Relaxed structures: InAs0.4375P0.5625/In0.875Al0.125P on GaP0.25Sb0.75(001)

Each layer is strained to the substrate's lattice, and an alloy is one quasirandom cell.

Bulk InAs0.4375P0.5625, strained in its (001) plane (7 As, 16 In and 9 P atoms), relaxed in r2SCAN+rVV10:
32
Lattice="8.4018 0 0 0 8.4018 0 0 0 12.009" pbc="T T T"
In 4.209 4.248 0.789
In 8.396 4.204 0.837
In 4.249 8.354 0.751
In 8.353 8.401 0.798
P 2.117 4.218 2.275
P 6.287 4.215 2.277
As 2.115 8.389 2.275
P 6.285 8.387 2.281
In 6.256 2.102 3.708
In 2.15 2.142 3.764
In 2.102 6.263 3.81
In 6.298 6.299 3.755
P 4.224 2.107 5.244
As 8.383 2.106 5.242
P 4.221 6.295 5.241
P 8.38 6.295 5.238
In 4.249 4.203 6.705
In 4.243 8.4 6.695
In 8.358 8.353 6.742
In 8.352 4.248 6.752
As 2.115 4.217 8.229
P 6.285 4.216 8.234
As 2.115 8.385 8.228
P 6.285 8.386 8.233
In 6.298 2.106 9.671
In 6.255 6.295 9.72
In 2.101 2.1 9.758
In 2.149 6.302 9.807
As 4.226 2.109 11.274
As 8.374 2.111 11.27
P 4.228 6.291 11.271
As 8.378 6.292 11.267

Bulk In0.875Al0.125P, strained in its (001) plane (In0.875Al0.125P), relaxed in r2SCAN+rVV10:
{"group": "C2", "cell": {"a": 11.882, "b": 11.882, "c": 11.405, "beta": 90.0}, "sites": [["Al", "4c", 0.1229, 0.6248, 0.3776], ["In", "4c", 0.1227, 0.6249, 0.8723], ["In", "4c", 0.1248, 0.3773, 0.1269], ["In", "4c", 0.1249, 0.8728, 0.6222], ["In", "4c", 0.1251, 0.8728, 0.1283], ["In", "4c", 0.1252, 0.3772, 0.6227], ["In", "4c", 0.1274, 0.1248, 0.3776], ["In", "4c", 0.1274, 0.1252, 0.8724], ["P", "2a", 0, 0.2511, 0], ["P", "2a", 0, 0.7501, 0], ["P", "2b", 0, 0.25, 0.5], ["P", "2b", 0, 0.7376, 0.5], ["P", "4c", 0.0004, 0.9996, 0.2529], ["P", "4c", 0.0063, 0.5062, 0.258], ["P", "4c", 0.243, 0.7445, 0.2607], ["P", "4c", 0.2437, 0.506, 0.4923], ["P", "4c", 0.2494, 0.4995, 0.9973], ["P", "4c", 0.2499, 0.2502, 0.2502]]}

A superlattice of the two layers (3 Al, 9 As, 45 In and 39 P atoms), relaxed in r2SCAN:
96
Lattice="8.4018 0 0 0 8.4018 0 0 0 35.1271" pbc="T T T"
In 8.371 0.007 0.722
In 0.01 4.196 0.806
In 4.192 4.207 0.81
In 4.231 8.397 0.759
P 6.308 8.398 2.234
P 2.103 4.208 2.285
P 6.301 4.206 2.252
As 2.093 8.396 2.266
In 6.273 2.098 3.692
In 6.304 6.304 3.716
In 2.136 2.138 3.77
In 2.098 6.266 3.797
P 4.231 2.105 5.225
P 4.228 6.298 5.217
P 8.375 6.296 5.224
As 8.378 2.105 5.251
In 4.253 4.205 6.692
In 8.351 4.255 6.748
In 8.356 8.348 6.739
In 4.247 8.399 6.682
As 2.116 4.219 8.226
P 6.285 4.219 8.232
As 2.117 8.385 8.22
P 6.284 8.386 8.226
In 6.301 2.103 9.669
In 6.259 6.301 9.717
In 2.097 2.097 9.759
In 2.146 6.307 9.808
As 4.229 2.105 11.269
As 8.371 2.097 11.284
P 4.231 6.298 11.263
As 8.375 6.308 11.28
In 8.389 4.205 12.841
In 4.216 4.252 12.781
In 4.255 8.353 12.763
In 8.345 8.401 12.857
P 2.123 4.223 14.254
P 6.28 4.221 14.284
As 2.139 8.386 14.309
P 6.259 8.384 14.339
In 6.22 2.127 15.743
In 2.184 2.169 15.76
In 2.128 6.238 15.82
In 6.271 6.275 15.805
As 8.399 2.107 17.191
P 8.399 6.289 17.225
P 4.206 2.22 17.323
P 4.202 6.185 17.332
In 4.194 0.004 18.663
Al 4.204 4.2 18.692
In 8.397 4.227 18.71
In 0.007 8.37 18.691
P 6.19 4.201 20.047
P 2.108 0.006 20.134
P 2.209 4.193 20.051
P 6.294 8.401 20.112
In 6.284 2.115 21.54
In 2.126 6.281 21.541
In 6.275 6.286 21.535
In 2.119 2.119 21.579
P 4.222 2.098 23.044
P 8.381 2.107 23.011
P 4.203 6.302 23.011
P 8.398 6.292 22.965
In 4.225 4.218 24.471
In 8.376 4.221 24.455
In 4.223 8.383 24.478
In 8.376 8.378 24.465
P 2.106 0 25.896
P 2.097 4.2 25.866
P 6.304 4.305 25.963
P 6.291 8.296 25.991
In 2.121 2.116 27.326
In 6.283 2.116 27.326
In 2.118 6.285 27.325
Al 6.286 6.283 27.326
P 8.297 6.302 28.636
P 0.001 2.096 28.73
P 4.306 6.2 28.72
P 4.203 2.2 28.815
Al 4.22 4.221 30.115
In 8.385 4.223 30.122
In 4.224 8.378 30.13
In 8.378 8.376 30.134
P 2.208 4.225 31.449
P 6.195 4.204 31.481
P 2.101 8.384 31.551
P 6.3 8.4 31.605
In 2.124 2.128 32.952
In 6.279 2.139 32.994
In 2.118 6.277 32.988
In 6.285 6.264 32.996
P 0.009 2.135 34.413
P 0.001 6.269 34.432
P 4.192 2.116 34.462
P 4.2 6.287 34.462
